Relaxed structures from a DFT study of F on O's site next to a vacancy of N in Si2N2O (Cmc21)

They can include metastable forms and reference structures, such as a clean host or a free molecule. Learned potentials proposed many of the starting structures, and made any amorphous part.

A periodic cell (FN63O31Si64, charge -2), relaxed in r2SCAN:
159
Lattice="-4.4423 -8.2515 -9.7119 4.4423 8.2515 -9.7119 13.327 2.7505 0" pbc="T T T"
N 1.926 -0.685 -17.736
N 6.391 2.076 -17.742
N 11.369 2.069 -17.723
O 8.893 1.15 -17.21
O 13.287 3.886 -17.173
Si 1.534 0.817 -16.963
Si 7.323 0.833 -16.985
Si 10.478 0.845 -16.878
Si 11.709 3.546 -16.901
N 2.437 -2.067 -15.314
N 1.903 0.665 -15.294
N 6.921 0.682 -15.315
N 2.471 3.425 -15.327
N 6.338 3.433 -15.308
N 11.29 3.437 -15.254
N 10.831 0.726 -15.228
O 8.886 -1.184 -14.855
O 8.828 4.392 -14.867
O 4.402 1.589 -14.785
O -0.064 -1.153 -14.554
Si 7.33 -0.835 -14.583
Si 10.466 -0.799 -14.581
Si 5.979 1.912 -14.557
Si 7.274 4.677 -14.564
Si 1.52 -0.835 -14.49
Si 2.819 1.91 -14.529
Si 10.399 4.711 -14.54
Si 11.765 2.17 -14.044
N 2.51 -3.424 -12.875
N 6.402 -3.438 -12.91
N 10.755 -0.777 -12.886
N 2.014 -0.675 -12.861
N 6.972 -0.688 -12.9
N 2.42 2.062 -12.872
N 6.371 2.062 -12.888
N 6.916 4.82 -12.887
N 10.725 4.857 -12.898
N 15.276 7.587 -12.905
O -0.01 -4.337 -12.385
O 4.484 -1.617 -12.37
O 8.9 1.186 -12.415
O 4.414 3.873 -12.359
O 8.837 6.737 -12.378
Si 10.519 0.856 -12.299
Si 12.274 3.906 -12.301
Si 7.343 0.836 -12.154
Si 10.418 6.351 -12.163
Si -1.584 -4.695 -12.147
Si 1.564 -4.652 -12.132
Si 2.907 -1.908 -12.118
Si 6.054 -1.93 -12.139
Si 1.397 0.798 -12.086
Si 2.823 3.557 -12.129
Si 5.994 3.571 -12.13
F 12.951 5.449 -12.07
Si 7.293 6.332 -12.134
N 10.887 0.711 -10.567
N 11.558 3.498 -10.597
N -1.938 -4.829 -10.468
N 1.932 -4.804 -10.454
N 6.949 -4.826 -10.463
N 6.422 -2.082 -10.462
N 6.949 0.683 -10.478
N 6.41 3.436 -10.465
N 6.948 6.175 -10.452
N 10.777 6.239 -10.474
N 15.269 8.941 -10.458
N 11.379 8.96 -10.467
N 2.552 -2.066 -10.439
N 1.979 0.672 -10.422
N 2.479 3.445 -10.443
O 0.048 -1.202 -9.96
O 8.912 -1.11 -9.977
O 4.455 1.63 -9.955
O 8.934 4.314 -9.989
O -0.01 -6.656 -9.924
O 4.457 -3.923 -9.935
O 4.436 7.088 -9.938
O 13.316 7.144 -9.895
Si 10.494 -0.778 -9.772
Si 11.806 1.977 -9.829
Si 10.534 4.661 -9.817
Si -1.589 -6.333 -9.698
Si 1.565 -6.319 -9.701
Si 2.885 -3.58 -9.694
Si 6.034 -3.587 -9.689
Si 1.603 -0.827 -9.695
Si 7.337 -0.821 -9.719
Si 2.873 1.929 -9.703
Si 6.029 1.928 -9.717
Si 7.368 4.663 -9.715
Si 6.009 7.411 -9.697
Si 11.734 7.441 -9.716
Si 14.892 7.442 -9.67
Si 16.188 10.173 -9.676
N 10.847 -0.666 -8.08
N 11.386 2.093 -8.125
N 10.847 4.833 -8.101
N -1.984 -6.192 -8.028
N 2.493 -3.435 -8.022
N 6.391 -3.439 -8.017
N 1.941 -0.684 -8.012
N 6.95 -0.679 -8.047
N 2.52 2.074 -8.02
N 6.4 2.072 -8.042
N 6.974 4.813 -8.038
N 11.358 7.591 -8.041
N 15.286 7.591 -8.002
O 8.898 1.162 -7.561
O -0.018 -4.369 -7.537
O 4.437 -1.594 -7.539
O 4.459 3.912 -7.537
O 13.333 3.914 -7.517
O 8.87 6.656 -7.502
Si -1.598 -4.676 -7.29
Si 1.556 -4.676 -7.275
Si 2.868 -1.923 -7.269
Si 6.014 -1.921 -7.286
Si 1.578 0.837 -7.278
Si 7.33 0.832 -7.292
Si 10.48 0.848 -7.338
Si 2.883 3.592 -7.268
Si 6.027 3.583 -7.288
Si 11.75 3.587 -7.334
Si 7.296 6.33 -7.264
Si 10.452 6.324 -7.313
N 11.351 3.429 -5.653
N 2.463 -2.063 -5.604
N 6.355 -2.031 -5.618
N 1.939 0.686 -5.599
N 6.962 0.707 -5.619
N 10.825 0.684 -5.648
N 2.519 3.43 -5.6
N 6.383 3.441 -5.609
N 10.829 6.18 -5.632
O -0.024 -1.135 -5.122
O 8.868 -1.135 -5.097
O 4.452 1.582 -5.109
O 8.87 4.376 -5.098
Si 1.545 -0.82 -4.853
Si 7.29 -0.813 -4.853
Si 10.443 -0.82 -4.863
Si 2.88 1.922 -4.853
Si 6.019 1.931 -4.857
Si 11.729 1.931 -4.879
Si 10.452 4.679 -4.874
Si 7.293 4.689 -4.843
N 1.886 -0.702 -3.172
N 6.882 -0.626 -3.202
N 2.535 2.024 -3.171
N 6.385 2.098 -3.183
N 11.374 2.074 -3.197
O 8.881 1.163 -2.668
O 13.328 3.918 -2.666
Si 1.57 0.817 -2.421
Si 7.301 0.846 -2.43
Si 10.455 0.829 -2.421
Si 11.758 3.573 -2.427
N 1.937 0.67 -0.746
